Relaxed surfaces of CaOs2Si2 (I4/mmm)

Miller indices refer to the conventional cell with roughly a = 4.2 Å, c = 9.8 Å. A slab's termination, or an adsorbate's site, needn't be the most stable one. Unless it was free, the lattice is the bulk crystal's, which may come from another functional.

A (001) slab (6 Ca, 12 Os and 12 Si atoms), relaxed in r2SCAN:
30
Lattice="5.9072 0 0 0 5.9072 0 0 0 29.6022" pbc="T T F"
Ca 0 0 7.74
Si 2.954 0 8.797
Si 0 2.954 8.804
Os 1.49 1.488 9.923
Os 4.417 1.488 9.923
Os 1.49 4.419 9.923
Os 4.417 4.419 9.923
Si 0 0 11.08
Si 2.954 2.954 11.106
Ca 2.954 0 12.326
Ca 0 2.954 12.32
Si 0 0 13.628
Si 2.954 2.954 13.651
Os 1.472 1.477 14.801
Os 4.435 1.477 14.801
Os 1.472 4.43 14.801
Os 4.435 4.43 14.801
Si 2.954 0 15.951
Si 0 2.954 15.974
Ca 0 0 17.282
Ca 2.954 2.954 17.276
Si 2.954 0 18.496
Si 0 2.954 18.522
Os 1.49 1.465 19.679
Os 4.417 1.465 19.679
Os 1.49 4.442 19.679
Os 4.417 4.442 19.679
Si 0 0 20.799
Si 2.954 2.954 20.805
Ca 0 2.954 21.862

A (001) slab (3 Ca, 6 Os and 6 Si atoms), relaxed in r2SCAN with the first 5 atoms held:
15
Lattice="4.177 0 0 0 4.177 0 0 0 28.3176" pbc="T T F"
Ca 2.088 2.088 12.371
Si 0 0 13.655
Os 2.088 0 14.801
Os 0 2.088 14.801
Si 2.088 2.088 15.947
Ca 0 0 7.719
Si 2.088 2.088 8.792
Os 2.088 0 9.949
Os 0 2.088 9.949
Si 0 0 11.101
Ca 0 0 17.256
Si 2.088 2.088 18.532
Os 2.088 0 19.683
Os 0 2.088 19.683
Si 0 0 20.682
